Relaxed structures from a DFT study of SnCl4 adsorbed on Si(100)-(2×1), with one Cl on each dimer atom

They can include metastable forms and reference structures, such as a clean host or a free molecule. Learned potentials proposed many of the starting structures, and made any amorphous part.

A slab (Cl12H16Si56Sn), relaxed in r2SCAN+rVV10 with the first 32 atoms held:
85
Lattice="10.8715 0 0 0 10.8715 0 0 0 32" pbc="T T F"
H 0.805 0.805 5.004
H 6.24 0.804 5
H 1.913 1.913 5.004
H 7.35 1.914 5
H 3.523 3.523 5.004
H 8.958 3.522 5
H 4.63 4.63 5.004
H 10.068 4.632 5
H 0.804 6.24 5
H 6.241 6.241 5.004
H 7.348 7.348 5.004
H 1.914 7.35 5
H 3.522 8.958 5
H 8.959 8.959 5.004
H 4.632 10.068 5
H 10.066 10.066 5.004
Si 0 0 5.927
Si 5.436 0 5.927
Si 2.718 2.718 5.927
Si 8.154 2.718 5.927
Si 0 5.436 5.927
Si 5.436 5.436 5.927
Si 2.718 8.154 5.927
Si 8.154 8.154 5.927
Si 4.077 1.359 7.286
Si 9.513 1.359 7.286
Si 1.359 4.077 7.286
Si 6.795 4.077 7.286
Si 4.077 6.795 7.286
Si 9.513 6.795 7.286
Si 1.359 9.513 7.286
Si 6.795 9.513 7.286
Si 8.132 0.022 8.644
Si 5.458 2.696 8.642
Si 10.85 2.74 8.643
Si 8.176 5.414 8.642
Si 2.696 5.458 8.643
Si 0.021 8.133 8.643
Si 5.415 8.176 8.643
Si 2.74 10.85 8.642
Si 1.358 1.357 9.921
Si 4.077 4.077 9.921
Si 6.797 6.796 9.921
Si 9.513 9.513 9.924
Si 6.795 1.359 10.078
Si 9.512 4.077 10.077
Si 1.358 6.796 10.077
Si 4.077 9.514 10.077
Si 0 0 11.247
Si 2.718 2.715 11.24
Si 5.439 5.436 11.24
Si 8.154 8.154 11.247
Si 5.436 0.001 11.475
Si 8.153 2.718 11.475
Si 10.87 5.438 11.473
Si 2.717 8.156 11.473
Si 9.578 1.294 12.727
Si 4.01 1.425 12.725
Si 1.423 4.009 12.716
Si 6.729 4.144 12.725
Si 4.145 6.731 12.716
Si 9.447 6.86 12.73
Si 6.86 9.448 12.727
Si 1.294 9.579 12.73
Si 2.213 0.506 13.942
Si 0.503 2.218 13.938
Si 4.931 3.223 13.937
Si 3.22 4.934 13.919
Si 7.648 5.941 13.942
Si 5.936 7.651 13.938
Si 10.369 8.657 13.944
Si 8.657 10.369 13.941
Cl 2.676 5.479 15.833
Cl 2.708 0.014 15.879
Cl 0.007 2.724 15.871
Cl 5.433 2.722 15.868
Cl 8.14 5.446 15.88
Cl 5.431 8.147 15.871
Cl 10.864 8.162 15.88
Cl 8.16 10.866 15.876
Cl 2.736 2.74 18.515
Cl 5.402 5.415 18.525
Cl 1.804 6.333 19.129
Sn 3.417 4.724 19.448
Cl 3.713 4.421 21.705

A slab (Cl12H16Si56Sn), relaxed in r2SCAN+rVV10 with the first 32 atoms held:
85
Lattice="10.8715 0 0 0 10.8715 0 0 0 32" pbc="T T F"
H 0.805 0.805 5.004
H 6.24 0.804 5
H 1.913 1.913 5.004
H 7.35 1.914 5
H 3.523 3.523 5.004
H 8.958 3.522 5
H 4.63 4.63 5.004
H 10.068 4.632 5
H 0.804 6.24 5
H 6.241 6.241 5.004
H 7.348 7.348 5.004
H 1.914 7.35 5
H 3.522 8.958 5
H 8.959 8.959 5.004
H 4.632 10.068 5
H 10.066 10.066 5.004
Si 0 0 5.927
Si 5.436 0 5.927
Si 2.718 2.718 5.927
Si 8.154 2.718 5.927
Si 0 5.436 5.927
Si 5.436 5.436 5.927
Si 2.718 8.154 5.927
Si 8.154 8.154 5.927
Si 4.077 1.359 7.286
Si 9.513 1.359 7.286
Si 1.359 4.077 7.286
Si 6.795 4.077 7.286
Si 4.077 6.795 7.286
Si 9.513 6.795 7.286
Si 1.359 9.513 7.286
Si 6.795 9.513 7.286
Si 8.132 0.022 8.642
Si 5.458 2.696 8.643
Si 10.85 2.739 8.643
Si 8.176 5.414 8.643
Si 2.696 5.458 8.642
Si 0.022 8.132 8.643
Si 5.414 8.176 8.642
Si 2.74 10.85 8.644
Si 1.359 1.359 9.924
Si 4.076 4.077 9.922
Si 6.795 6.796 9.922
Si 9.514 9.515 9.921
Si 6.795 1.358 10.077
Si 9.514 4.077 10.077
Si 1.361 6.795 10.077
Si 4.077 9.512 10.078
Si 0 0 11.247
Si 2.717 2.719 11.245
Si 5.434 5.438 11.243
Si 8.153 8.158 11.241
Si 8.156 2.715 11.472
Si 0.003 5.435 11.472
Si 2.719 8.153 11.477
Si 5.436 10.87 11.475
Si 9.579 1.294 12.728
Si 4.011 1.423 12.723
Si 1.425 4.011 12.729
Si 6.727 4.138 12.717
Si 4.144 6.729 12.729
Si 9.45 6.864 12.715
Si 6.861 9.447 12.728
Si 1.293 9.577 12.728
Si 2.215 0.502 13.939
Si 0.504 2.214 13.942
Si 4.934 3.218 13.936
Si 3.224 4.93 13.942
Si 7.654 5.937 13.918
Si 5.944 7.647 13.941
Si 10.366 8.655 13.942
Si 8.657 10.369 13.942
Cl 8.205 5.427 15.838
Cl 2.716 0.004 15.873
Cl 0.006 2.705 15.878
Cl 5.447 2.714 15.863
Cl 2.726 5.424 15.878
Cl 5.464 8.134 15.882
Cl 10.855 8.152 15.877
Cl 8.162 10.868 15.878
Cl 8.131 2.805 18.453
Cl 5.391 5.39 18.531
Cl 8.951 6.382 19.252
Sn 7.376 4.724 19.471
Cl 7.043 4.297 21.702

A slab (Cl12H16Si56Sn), relaxed in r2SCAN+rVV10 with the first 32 atoms held:
85
Lattice="10.8715 0 0 0 10.8715 0 0 0 32" pbc="T T F"
H 0.805 0.805 5.004
H 6.24 0.804 5
H 1.913 1.913 5.004
H 7.35 1.914 5
H 3.523 3.523 5.004
H 8.958 3.522 5
H 4.63 4.63 5.004
H 10.068 4.632 5
H 0.804 6.24 5
H 6.241 6.241 5.004
H 7.348 7.348 5.004
H 1.914 7.35 5
H 3.522 8.958 5
H 8.959 8.959 5.004
H 4.632 10.068 5
H 10.066 10.066 5.004
Si 0 0 5.927
Si 5.436 0 5.927
Si 2.718 2.718 5.927
Si 8.154 2.718 5.927
Si 0 5.436 5.927
Si 5.436 5.436 5.927
Si 2.718 8.154 5.927
Si 8.154 8.154 5.927
Si 4.077 1.359 7.286
Si 9.513 1.359 7.286
Si 1.359 4.077 7.286
Si 6.795 4.077 7.286
Si 4.077 6.795 7.286
Si 9.513 6.795 7.286
Si 1.359 9.513 7.286
Si 6.795 9.513 7.286
Si 8.132 0.022 8.643
Si 5.457 2.697 8.643
Si 10.85 2.74 8.643
Si 8.175 5.415 8.642
Si 2.696 5.458 8.644
Si 0.022 8.132 8.643
Si 5.414 8.176 8.643
Si 2.74 10.85 8.642
Si 1.36 1.36 9.922
Si 4.076 4.078 9.924
Si 6.794 6.795 9.922
Si 9.513 9.512 9.923
Si 6.794 1.36 10.076
Si 9.513 4.078 10.076
Si 1.359 6.795 10.079
Si 4.076 9.513 10.076
Si 0.002 0 11.244
Si 2.716 2.719 11.246
Si 5.436 5.438 11.246
Si 8.154 8.152 11.244
Si 5.434 0.002 11.472
Si 8.152 2.721 11.472
Si -0.001 5.436 11.476
Si 2.718 8.155 11.475
Si 9.581 1.298 12.719
Si 4.01 1.426 12.725
Si 1.423 4.012 12.728
Si 6.729 4.145 12.726
Si 4.142 6.731 12.728
Si 9.447 6.86 12.729
Si 6.856 9.445 12.719
Si 1.294 9.579 12.728
Si 2.215 0.505 13.942
Si 0.502 2.215 13.942
Si 4.931 3.224 13.937
Si 3.22 4.934 13.939
Si 7.649 5.94 13.943
Si 5.939 7.652 13.942
Si 10.366 8.66 13.939
Si 8.657 10.369 13.919
Cl 8.147 0.007 15.849
Cl 2.715 0.011 15.877
Cl 5.43 2.725 15.869
Cl 10.865 2.701 15.876
Cl 2.724 5.432 15.874
Cl 8.143 5.441 15.879
Cl 5.451 8.162 15.875
Cl 10.849 8.18 15.882
Cl 5.459 0.05 18.477
Cl 8.112 2.709 18.456
Cl 9.002 10.046 19.358
Sn 7.381 0.794 19.494
Cl 6.931 1.26 21.697

A slab (Cl12H16Si56Sn), relaxed in r2SCAN+rVV10 with the first 32 atoms held:
85
Lattice="10.8715 0 0 0 10.8715 0 0 0 32" pbc="T T F"
H 0.805 0.805 5.004
H 6.24 0.804 5
H 1.913 1.913 5.004
H 7.35 1.914 5
H 3.523 3.523 5.004
H 8.958 3.522 5
H 4.63 4.63 5.004
H 10.068 4.632 5
H 0.804 6.24 5
H 6.241 6.241 5.004
H 7.348 7.348 5.004
H 1.914 7.35 5
H 3.522 8.958 5
H 8.959 8.959 5.004
H 4.632 10.068 5
H 10.066 10.066 5.004
Si 0 0 5.927
Si 5.436 0 5.927
Si 2.718 2.718 5.927
Si 8.154 2.718 5.927
Si 0 5.436 5.927
Si 5.436 5.436 5.927
Si 2.718 8.154 5.927
Si 8.154 8.154 5.927
Si 4.077 1.359 7.286
Si 9.513 1.359 7.286
Si 1.359 4.077 7.286
Si 6.795 4.077 7.286
Si 4.077 6.795 7.286
Si 9.513 6.795 7.286
Si 1.359 9.513 7.286
Si 6.795 9.513 7.286
Si 8.132 0.022 8.644
Si 5.458 2.696 8.643
Si 10.85 2.74 8.643
Si 8.176 5.415 8.641
Si 2.696 5.458 8.643
Si 0.021 8.133 8.643
Si 5.414 8.176 8.643
Si 2.74 10.85 8.641
Si 1.359 1.357 9.921
Si 4.078 4.076 9.922
Si 6.797 6.796 9.921
Si 9.512 9.513 9.925
Si 6.795 1.36 10.079
Si 9.51 4.077 10.077
Si 1.359 6.796 10.076
Si 4.077 9.515 10.077
Si 0 0.002 11.246
Si 2.719 2.715 11.242
Si 5.439 5.435 11.242
Si 8.153 8.154 11.246
Si 5.435 0.001 11.477
Si 8.153 2.719 11.477
Si 10.868 5.438 11.471
Si 2.716 8.158 11.471
Si 9.579 1.295 12.728
Si 4.011 1.426 12.73
Si 1.419 4.008 12.714
Si 6.729 4.144 12.73
Si 4.146 6.735 12.714
Si 9.447 6.861 12.728
Si 6.859 9.447 12.728
Si 1.293 9.58 12.727
Si 2.214 0.504 13.944
Si 0.504 2.217 13.942
Si 4.926 3.229 13.941
Si 3.216 4.938 13.911
Si 7.65 5.941 13.943
Si 5.937 7.65 13.942
Si 10.368 8.659 13.942
Si 8.656 10.37 13.94
Cl 2.689 5.464 15.832
Cl 2.709 0.003 15.879
Cl 8.154 0.001 15.873
Cl 0.016 2.728 15.875
Cl 5.398 2.756 15.889
Cl 8.15 5.445 15.879
Cl 5.426 8.137 15.875
Cl 10.864 8.164 15.876
Cl 0.045 5.457 18.483
Cl 2.708 8.086 18.485
Cl 3.602 4.516 19.255
Sn 1.998 6.141 19.481
Cl 1.614 6.529 21.71
